Relaxed structures from a DFT study of interstitial Au in Si3N4 (P63/m)

They can include metastable forms and reference structures, such as a clean host or a free molecule. Learned potentials proposed many of the starting structures, and made any amorphous part.

A periodic cell (AuN96Si72, charge -1), relaxed in DD-r2SCAN (24.8% exact exchange):
169
Lattice="0 -13.1054 0 11.3496 -6.5527 0 -3.7832 6.5527 11.5686" pbc="T T T"
N 8.565 -15.278 0.723
Si 5.373 -14.599 0.72
Si 9.955 -14.257 0.72
N 5.184 -12.885 0.723
N 1.352 -11.159 0.716
N 8.948 -11.154 0.723
Si -0.227 -10.462 0.726
Si 7.368 -10.46 0.72
N -0.039 -8.755 0.704
N 4.875 -8.808 0.702
N 7.6 -8.761 0.704
Si 1.543 -8.093 0.724
Si 9.172 -8.07 0.725
Si 6.237 -7.722 0.724
N 1.283 -6.371 0.702
N 8.987 -6.354 0.715
N 5.189 -4.479 0.702
Si 3.568 -3.843 0.723
N 1.008 -2.145 0.716
N 3.786 -2.143 0.704
Si 2.402 -1.126 0.726
N 10.316 -17.507 2.171
Si 7.757 -15.782 2.169
N 6.2 -15.037 2.168
N 2.379 -13.287 2.171
N 9.921 -13.322 2.168
Si 5.152 -11.933 2.169
Si 2.206 -11.558 2.171
Si 9.787 -11.602 2.169
N 6.576 -10.958 2.168
N 3.788 -10.894 2.17
Si 3.99 -9.151 2.17
N 2.276 -8.711 2.17
N 10.002 -8.523 2.171
N 6.405 -6.779 2.17
Au 3.783 -6.553 2.169
Si 1.428 -5.433 2.17
Si 8.906 -5.416 2.171
Si 5.928 -5.075 2.17
N 0.02 -4.387 2.17
N 7.539 -4.378 2.17
N 2.668 -4.17 2.17
Si 0.236 -2.684 2.171
N 8.565 -15.278 3.614
Si 5.373 -14.599 3.616
Si 9.955 -14.257 3.616
N 5.184 -12.885 3.614
N 1.352 -11.159 3.626
N 8.948 -11.154 3.614
Si -0.227 -10.462 3.616
Si 7.368 -10.46 3.617
N -0.039 -8.755 3.635
N 4.875 -8.808 3.638
N 7.6 -8.761 3.635
Si 1.543 -8.093 3.617
Si 9.172 -8.07 3.616
Si 6.237 -7.723 3.617
N 1.284 -6.371 3.638
N 8.987 -6.354 3.626
N 5.189 -4.48 3.638
Si 3.568 -3.843 3.617
N 1.008 -2.145 3.626
N 3.786 -2.143 3.635
Si 2.402 -1.126 3.616
Si 5.155 -11.955 5.062
Si 2.191 -11.593 5.067
N 6.564 -10.958 5.067
N 3.776 -10.928 5.075
Si 4.003 -9.225 5.057
N 2.419 -8.517 5.051
N -1.423 -6.759 5.067
N 6.165 -6.752 5.052
Si 1.358 -5.407 5.057
Si 8.943 -5.411 5.067
Si -1.582 -5.041 5.062
Si 5.987 -5.026 5.057
N -0.003 -4.36 5.074
N 2.764 -4.39 5.052
N 7.575 -4.371 5.074
Si 0.213 -2.654 5.067
Si 7.774 -2.663 5.062
N -1.362 -1.958 5.074
N 6.207 -1.941 5.067
N 2.375 -0.2 5.074
N -1.015 2.158 5.074
N 8.583 -15.276 6.51
N 5.177 -12.901 6.51
N 1.365 -11.142 6.515
N 8.937 -11.139 6.51
Si -0.212 -10.442 6.512
Si 7.357 -10.446 6.507
N 0.002 -8.734 6.509
N 4.795 -8.717 6.508
N 7.562 -8.736 6.509
Si 1.589 -8.063 6.5
Si 9.148 -8.067 6.512
Si -1.376 -7.702 6.507
Si 6.187 -7.697 6.501
N 8.966 -6.352 6.515
N 1.402 -6.347 6.508
N 5.151 -4.594 6.508
Si 3.571 -3.898 6.501
N 1.017 -2.164 6.515
N 3.784 -2.189 6.509
Si 5.366 -1.511 6.507
Si 2.412 -1.149 6.512
Si 5.154 -11.956 7.953
N 3.781 -10.921 7.954
N 6.55 -10.94 7.953
Si 3.992 -9.214 7.952
N 2.416 -8.511 7.95
N -1.401 -6.756 7.953
N 6.162 -6.757 7.95
Si 1.373 -5.404 7.952
Si -1.583 -5.039 7.953
Si 5.982 -5.041 7.952
N 0.001 -4.367 7.954
N 2.77 -4.39 7.95
N 7.566 -4.37 7.954
Si 0.21 -2.66 7.957
Si 7.776 -2.663 7.953
N -1.369 -1.961 7.959
N 6.198 -1.962 7.953
N 2.382 -0.204 7.959
Si -2.41 1.148 7.957
Si 2.198 1.512 7.957
N -1.015 2.165 7.959
Si 7.355 -10.442 9.398
N 0 -8.741 9.398
N 4.799 -8.723 9.396
N 7.569 -8.734 9.399
Si 1.583 -8.063 9.397
Si -1.372 -7.702 9.398
Si 6.19 -7.703 9.397
N 1.394 -6.348 9.395
N -2.418 -4.589 9.394
N 5.154 -4.587 9.396
Si 3.575 -3.893 9.397
N 1.012 -2.164 9.401
N 3.779 -2.183 9.399
Si -2.195 -1.511 9.408
Si 5.365 -1.515 9.398
Si 2.405 -1.144 9.409
N -2.381 0.205 9.401
N 5.182 0.201 9.394
N 1.367 1.959 9.401
Si -0.212 2.655 9.408
N -2.766 4.388 9.394
Si 5.16 -11.964 10.843
N 3.791 -10.924 10.834
N 6.551 -10.948 10.837
Si 3.991 -9.215 10.844
N 2.423 -8.494 10.838
N -1.408 -6.753 10.837
N 6.143 -6.759 10.838
Si 1.372 -5.402 10.844
Si -1.592 -5.04 10.843
Si 5.984 -5.041 10.844
N -0.007 -4.375 10.833
N 2.781 -4.405 10.838
N 7.563 -4.36 10.834
Si 7.78 -2.655 10.843
N 6.205 -1.958 10.837
Si 0.22 -2.673 10.852
N -1.364 -1.964 10.858
N 2.382 -0.199 10.858
Si -2.425 1.145 10.852
Si 2.204 1.527 10.852
N -1.02 2.163 10.857

A periodic cell (AuN96Si72, charge +1), relaxed in r2SCAN:
169
Lattice="0 -13.173 0 11.4081 -6.5865 0 -3.8027 6.5865 11.6245" pbc="T T T"
N 8.611 -15.339 0.728
Si 5.402 -14.68 0.728
Si 10.011 -14.328 0.728
N 5.226 -12.962 0.728
N 1.374 -11.198 0.726
N 8.977 -11.218 0.728
Si -0.22 -10.516 0.726
Si 7.401 -10.512 0.728
N -0.026 -8.795 0.727
N 7.629 -8.798 0.727
N 4.816 -8.733 0.728
Si 1.559 -8.166 0.727
Si 9.216 -8.106 0.726
Si 6.291 -7.74 0.727
Au 3.802 -6.586 0.726
N 1.436 -6.391 0.727
N 9.009 -6.384 0.726
N 5.154 -4.636 0.728
Si 3.556 -3.855 0.727
N 1.022 -2.178 0.726
N 3.804 -2.167 0.727
Si 2.411 -1.139 0.726
N 10.388 -17.591 2.181
Si 7.814 -15.839 2.183
N 6.222 -15.154 2.18
N 2.387 -13.375 2.181
N 10.011 -13.38 2.18
Si 5.191 -12.022 2.183
Si 2.205 -11.654 2.181
Si 9.808 -11.659 2.183
N 3.805 -10.987 2.176
N 6.581 -10.985 2.18
Si 4.009 -9.285 2.204
N 2.405 -8.602 2.188
N 10.039 -8.554 2.181
N 6.246 -6.789 2.188
Si 1.362 -5.417 2.204
Si 8.989 -5.436 2.181
Si 6.035 -5.058 2.204
N -0.01 -4.389 2.176
N 2.755 -4.369 2.188
N 7.611 -4.383 2.176
Si 0.212 -2.67 2.181
N 8.62 -15.344 3.633
Si 5.394 -14.691 3.637
Si 10.024 -14.329 3.637
N 5.217 -12.967 3.633
N 1.375 -11.2 3.633
N 8.977 -11.209 3.633
Si -0.213 -10.503 3.634
Si 7.396 -10.5 3.637
N -0.006 -8.785 3.634
N 4.818 -8.751 3.634
N 7.61 -8.785 3.634
Si 1.582 -8.115 3.646
Si 9.201 -8.106 3.634
Si 6.236 -7.745 3.646
N 1.419 -6.385 3.634
N 9.011 -6.382 3.633
N 5.168 -4.624 3.634
Si 3.588 -3.9 3.646
N 1.02 -2.178 3.633
N 3.802 -2.19 3.634
Si 2.418 -1.152 3.634
Si 5.184 -12.017 5.087
Si 2.211 -11.652 5.085
N 3.803 -10.975 5.082
N 6.585 -10.995 5.086
Si 4.012 -9.259 5.094
N 2.426 -8.557 5.091
N -1.407 -6.792 5.086
N 6.196 -6.793 5.091
Si 1.383 -5.432 5.094
Si 8.984 -5.432 5.085
Si -1.592 -5.069 5.087
Si 6.011 -5.069 5.094
N 0.001 -4.394 5.082
N 2.784 -4.41 5.091
N 7.602 -4.392 5.082
Si 0.211 -2.676 5.085
Si 7.814 -2.674 5.087
N -1.374 -1.972 5.084
N 6.228 -1.973 5.086
N 2.394 -0.203 5.084
N -1.022 2.175 5.084
N 8.624 -15.35 6.538
N 5.209 -12.967 6.538
N 1.373 -11.202 6.537
N 8.981 -11.202 6.538
Si -0.212 -10.498 6.534
Si 7.395 -10.499 6.539
N -0.001 -8.782 6.539
N 4.821 -8.761 6.544
N 7.605 -8.783 6.539
Si 1.589 -8.107 6.545
Si 9.196 -8.107 6.534
Si -1.383 -7.742 6.539
Si 6.225 -7.743 6.545
N 1.41 -6.382 6.543
N 9.013 -6.382 6.537
N 5.176 -4.617 6.544
Si 3.592 -3.91 6.545
N 1.019 -2.176 6.537
N 3.802 -2.195 6.539
Si 5.394 -1.519 6.539
Si 2.422 -1.155 6.534
Si 5.182 -12.018 7.99
N 3.799 -10.978 7.997
N 6.584 -10.998 7.991
Si 4.011 -9.261 7.994
N 2.425 -8.56 7.996
N -1.409 -6.791 7.991
N 6.199 -6.792 7.996
Si 1.381 -5.43 7.994
Si -1.592 -5.066 7.99
Si 6.014 -5.068 7.994
N 0 -4.389 7.997
N 2.781 -4.408 7.996
N 7.606 -4.393 7.997
Si 0.21 -2.673 7.985
Si 7.816 -2.675 7.99
N -1.376 -1.97 7.988
N 6.231 -1.972 7.991
N 2.393 -0.206 7.988
Si -2.42 1.154 7.985
Si 2.209 1.518 7.985
N -1.019 2.175 7.988
Si 7.393 -10.503 9.442
N -0.001 -8.776 9.445
N 4.817 -8.757 9.448
N 7.6 -8.785 9.445
Si 1.591 -8.105 9.445
Si -1.385 -7.738 9.442
Si 6.222 -7.742 9.445
N 1.415 -6.381 9.448
N -2.428 -4.614 9.443
N 5.174 -4.622 9.448
Si 3.593 -3.913 9.445
N 1.016 -2.165 9.446
N 3.807 -2.199 9.445
Si -2.221 -1.529 9.433
Si 5.398 -1.519 9.442
Si 2.433 -1.158 9.433
N -2.384 0.202 9.446
N 5.209 0.205 9.443
N 1.366 1.963 9.446
Si -0.215 2.687 9.433
N -2.783 4.409 9.443
Si 5.186 -12.023 10.895
N 3.808 -10.97 10.903
N 6.586 -11.005 10.895
Si 4.012 -9.252 10.898
N 2.419 -8.567 10.901
N -1.416 -6.788 10.895
N 6.209 -6.794 10.901
Si 1.389 -5.435 10.898
Si -1.598 -5.067 10.895
Si 6.006 -5.072 10.898
N 0.003 -4.4 10.903
N 2.778 -4.399 10.901
N 7.595 -4.389 10.903
Si 0.206 -2.699 10.875
Si 7.818 -2.67 10.895
N -1.398 -2.016 10.891
N 6.236 -1.967 10.895
N 2.443 -0.202 10.891
Si -2.441 1.17 10.875
Si 2.233 1.528 10.875
N -1.048 2.217 10.891

A periodic cell (AuN96Si72, net moment 1 μB), relaxed in r2SCAN:
169
Lattice="0 -13.173 0 11.4081 -6.5865 0 -3.8027 6.5865 11.6245" pbc="T T T"
N 8.626 -15.338 0.727
Si 5.395 -14.702 0.727
Si 10.034 -14.323 0.727
N 5.219 -12.976 0.727
N 1.373 -11.215 0.727
N 8.968 -11.206 0.727
Si -0.208 -10.502 0.727
Si 7.386 -10.495 0.727
N 4.885 -8.884 0.727
N -0.003 -8.787 0.727
N 7.611 -8.782 0.727
Si 1.593 -8.121 0.727
Si 9.198 -8.101 0.727
Si 6.235 -7.733 0.727
Au 3.802 -6.586 0.728
N 1.271 -6.376 0.727
N 9.025 -6.376 0.727
N 5.25 -4.5 0.727
Si 3.578 -3.907 0.727
N 1.008 -2.168 0.727
N 3.799 -2.191 0.727
Si 2.416 -1.156 0.727
N 10.396 -17.585 2.181
Si 7.823 -15.835 2.181
N 6.234 -15.14 2.184
N 2.388 -13.385 2.181
N 9.993 -13.376 2.184
Si 5.19 -12.031 2.181
Si 2.203 -11.663 2.183
Si 9.801 -11.653 2.181
N 3.801 -11.004 2.189
N 6.587 -11.003 2.184
Si 4.016 -9.299 2.19
N 2.399 -8.632 2.192
N 10.03 -8.549 2.181
N 6.275 -6.779 2.192
Si 1.346 -5.416 2.19
Si 8.998 -5.433 2.183
Si 6.044 -5.045 2.19
N -0.023 -4.377 2.189
N 7.628 -4.379 2.189
N 2.732 -4.349 2.192
Si 0.205 -2.664 2.183
N 8.623 -15.343 3.638
Si 5.398 -14.692 3.636
Si 10.023 -14.325 3.636
N 5.217 -12.97 3.638
N 1.37 -11.21 3.637
N 8.975 -11.206 3.638
Si -0.211 -10.499 3.635
Si 7.393 -10.503 3.636
N -0.007 -8.782 3.638
N 4.822 -8.757 3.628
N 7.608 -8.788 3.639
Si 1.585 -8.117 3.636
Si 9.197 -8.106 3.635
Si 6.236 -7.741 3.636
N 1.412 -6.385 3.627
N 9.022 -6.381 3.637
N 5.171 -4.618 3.628
Si 3.585 -3.902 3.636
N 1.014 -2.169 3.638
N 3.805 -2.19 3.639
Si 2.42 -1.154 3.635
Si 5.182 -12.018 5.088
Si 2.211 -11.654 5.088
N 3.802 -10.974 5.086
N 6.583 -10.997 5.089
Si 4.013 -9.257 5.086
N 2.427 -8.556 5.088
N -1.407 -6.79 5.089
N 6.195 -6.793 5.088
Si 1.383 -5.434 5.086
Si 8.986 -5.431 5.087
Si -1.592 -5.066 5.088
Si 6.009 -5.068 5.086
N 0.002 -4.393 5.086
N 2.784 -4.412 5.088
N 7.602 -4.393 5.086
Si 0.209 -2.675 5.088
Si 7.815 -2.676 5.088
N -1.376 -1.974 5.088
N 6.23 -1.973 5.089
N 2.397 -0.204 5.088
N -1.022 2.178 5.087
N 8.625 -15.349 6.539
N 5.21 -12.968 6.539
N 1.373 -11.204 6.54
N 8.98 -11.202 6.539
Si -0.212 -10.498 6.538
Si 7.394 -10.498 6.539
N 0 -8.783 6.539
N 4.821 -8.761 6.539
N 7.605 -8.782 6.539
Si 1.591 -8.107 6.54
Si 9.196 -8.107 6.538
Si -1.381 -7.742 6.539
Si 6.224 -7.741 6.54
N 1.409 -6.382 6.538
N 9.015 -6.382 6.54
N 5.176 -4.616 6.538
Si 3.591 -3.912 6.54
N 1.018 -2.174 6.54
N 3.801 -2.196 6.539
Si 5.393 -1.52 6.539
Si 2.421 -1.155 6.538
Si 5.183 -12.018 7.991
N 3.799 -10.979 7.993
N 6.583 -10.995 7.991
Si 4.013 -9.262 7.991
N 2.428 -8.56 7.99
N -1.406 -6.791 7.991
N 6.198 -6.79 7.99
Si 1.379 -5.431 7.991
Si -1.592 -5.067 7.991
Si 6.014 -5.066 7.991
N -0.001 -4.388 7.993
N 2.78 -4.41 7.99
N 7.607 -4.393 7.993
Si 0.211 -2.671 7.993
Si 7.815 -2.674 7.991
N -1.375 -1.969 7.991
N 6.229 -1.974 7.991
N 2.392 -0.206 7.991
Si -2.42 1.152 7.993
Si 2.207 1.518 7.993
N -1.019 2.175 7.991
Si 7.394 -10.5 9.443
N 0.003 -8.777 9.44
N 4.82 -8.756 9.44
N 7.599 -8.782 9.44
Si 1.595 -8.106 9.442
Si -1.383 -7.741 9.443
Si 6.221 -7.738 9.442
N 1.414 -6.384 9.44
N -2.433 -4.624 9.442
N 5.172 -4.62 9.44
Si 3.59 -3.916 9.442
N 3.805 -2.201 9.44
Si -2.217 -1.531 9.442
Si 5.394 -1.519 9.443
Si 2.433 -1.155 9.442
N 5.22 0.205 9.441
Si -0.218 2.685 9.442
N -2.789 4.418 9.442
N 1.02 -2.17 9.451
N -2.391 0.201 9.451
N 1.369 1.969 9.451
Si 5.195 -12.019 10.896
N 3.826 -10.965 10.89
N 6.594 -10.999 10.897
Si 4.02 -9.249 10.898
N 2.432 -8.553 10.895
N -1.415 -6.798 10.897
N 6.19 -6.79 10.895
Si 1.387 -5.445 10.897
Si -1.599 -5.077 10.896
Si 5.998 -5.067 10.898
N -0.002 -4.418 10.89
N 2.784 -4.417 10.895
N 7.582 -4.377 10.89
Si 0.213 -2.713 10.888
Si 7.81 -2.664 10.896
N -1.403 -2.045 10.886
N 6.227 -1.963 10.897
N 2.472 -0.192 10.886
Si -2.457 1.171 10.888
Si 2.241 1.541 10.889
N -1.071 2.237 10.886

A periodic cell (AuN96Si72, charge -1), relaxed in r2SCAN:
169
Lattice="0 -13.173 0 11.4081 -6.5865 0 -3.8027 6.5865 11.6245" pbc="T T T"
N 8.608 -15.358 0.727
Si 5.401 -14.673 0.724
Si 10.005 -14.331 0.724
N 5.211 -12.95 0.727
N 1.358 -11.216 0.719
N 8.995 -11.211 0.727
Si -0.228 -10.516 0.729
Si 7.407 -10.515 0.724
N 4.902 -8.853 0.703
N -0.04 -8.801 0.707
N 7.64 -8.807 0.707
Si 1.549 -8.135 0.725
Si 9.22 -8.112 0.729
Si 6.27 -7.763 0.725
N 1.289 -6.406 0.703
N 9.033 -6.388 0.719
N 5.215 -4.501 0.703
Si 3.587 -3.862 0.725
N 1.014 -2.156 0.719
N 3.805 -2.153 0.707
Si 2.414 -1.131 0.729
N 10.367 -17.598 2.181
Si 7.795 -15.866 2.179
N 6.233 -15.114 2.179
N 2.391 -13.353 2.181
N 9.971 -13.391 2.179
Si 5.178 -11.992 2.179
Si 9.841 -11.662 2.179
Si 2.218 -11.616 2.181
N 6.61 -11.015 2.179
N 3.808 -10.944 2.18
Si 4.01 -9.188 2.181
N 2.284 -8.756 2.181
N 10.056 -8.568 2.181
N 6.44 -6.817 2.181
Au 3.802 -6.587 2.179
Si 1.444 -5.466 2.18
Si 8.949 -5.444 2.181
Si 5.95 -5.106 2.181
N 0.025 -4.412 2.18
N 7.573 -4.403 2.18
N 2.683 -4.188 2.181
Si 0.238 -2.7 2.181
N 8.609 -15.358 3.631
Si 5.401 -14.673 3.634
Si 10.005 -14.331 3.634
N 5.21 -12.95 3.631
N 1.358 -11.216 3.643
N 8.995 -11.211 3.631
Si -0.228 -10.516 3.633
Si 7.408 -10.515 3.634
Si 1.549 -8.135 3.636
Si 9.22 -8.112 3.633
Si 6.27 -7.763 3.636
N 9.034 -6.388 3.643
Si 3.587 -3.862 3.636
N 1.014 -2.155 3.643
Si 2.414 -1.131 3.633
N 4.901 -8.853 3.658
N -0.04 -8.8 3.653
N 7.64 -8.807 3.653
N 1.29 -6.405 3.658
N 5.215 -4.502 3.658
N 3.805 -2.153 3.653
Si 5.182 -12.016 5.086
Si 2.202 -11.653 5.091
N 3.795 -10.984 5.099
N 6.598 -11.016 5.091
Si 4.023 -9.273 5.083
N 2.431 -8.562 5.077
N -1.432 -6.794 5.091
N 6.198 -6.786 5.077
Si 1.365 -5.435 5.082
Si 8.989 -5.439 5.091
Si -1.59 -5.067 5.086
Si 6.018 -5.052 5.083
N -0.003 -4.382 5.099
N 2.777 -4.412 5.077
N 7.614 -4.394 5.099
Si 0.215 -2.668 5.091
Si 7.814 -2.676 5.086
N -1.368 -1.967 5.098
N 6.24 -1.95 5.091
N 2.387 -0.2 5.098
N -1.021 2.167 5.098
N 8.627 -15.354 6.541
N 5.204 -12.968 6.541
N 1.371 -11.2 6.547
N 8.983 -11.197 6.541
Si -0.213 -10.496 6.543
Si 7.395 -10.5 6.539
N 0.002 -8.779 6.541
N 4.819 -8.761 6.54
N 7.601 -8.781 6.541
Si 1.597 -8.105 6.533
Si 9.195 -8.109 6.543
Si -1.384 -7.742 6.539
Si 6.219 -7.737 6.533
N 1.41 -6.38 6.54
N 9.012 -6.386 6.546
N 5.177 -4.618 6.54
Si 3.59 -3.918 6.533
N 1.023 -2.174 6.547
N 3.803 -2.2 6.541
Si 5.394 -1.518 6.539
Si 2.424 -1.155 6.543
Si 5.181 -12.018 7.992
N 3.8 -10.977 7.993
N 6.584 -10.997 7.991
Si 4.013 -9.261 7.991
N 2.429 -8.554 7.99
N -1.409 -6.791 7.991
N 6.193 -6.792 7.99
Si 1.38 -5.432 7.991
Si -1.591 -5.065 7.992
Si 6.013 -5.067 7.991
N 0.001 -4.39 7.992
N 2.784 -4.414 7.99
N 7.605 -4.393 7.993
Si 0.211 -2.673 7.995
Si 7.816 -2.677 7.992
N -1.375 -1.971 7.997
N 6.231 -1.972 7.991
N 2.393 -0.205 7.997
Si -2.422 1.153 7.995
Si 2.209 1.52 7.995
N -1.02 2.175 7.997
Si 7.392 -10.497 9.444
N 0 -8.786 9.444
N 4.824 -8.768 9.442
N 7.607 -8.78 9.444
Si 1.591 -8.104 9.443
Si -1.379 -7.741 9.444
Si 6.221 -7.743 9.443
N 1.402 -6.381 9.441
N -2.431 -4.613 9.439
N 5.18 -4.611 9.442
Si 3.593 -3.914 9.443
N 1.017 -2.174 9.446
N 3.798 -2.195 9.444
Si 5.393 -1.522 9.444
N -2.392 0.206 9.446
N 5.209 0.201 9.439
N 1.373 1.968 9.446
N -2.78 4.411 9.439
Si -2.206 -1.519 9.453
Si 2.418 -1.15 9.453
Si -0.214 2.669 9.453
Si 5.186 -12.026 10.895
N 3.811 -10.98 10.886
N 6.585 -11.006 10.889
Si 4.011 -9.263 10.897
N 2.437 -8.537 10.891
N -1.417 -6.787 10.889
N 6.173 -6.794 10.891
Si 1.38 -5.43 10.897
Si -1.601 -5.066 10.895
Si 6.015 -5.067 10.897
N -0.007 -4.398 10.886
N 2.796 -4.429 10.891
N 7.602 -4.382 10.886
Si 0.22 -2.687 10.903
Si 7.82 -2.668 10.895
N -1.371 -1.975 10.909
N 6.238 -1.967 10.889
N 2.395 -0.2 10.909
Si -2.438 1.151 10.903
Si 2.215 1.535 10.903
N -1.026 2.174 10.909
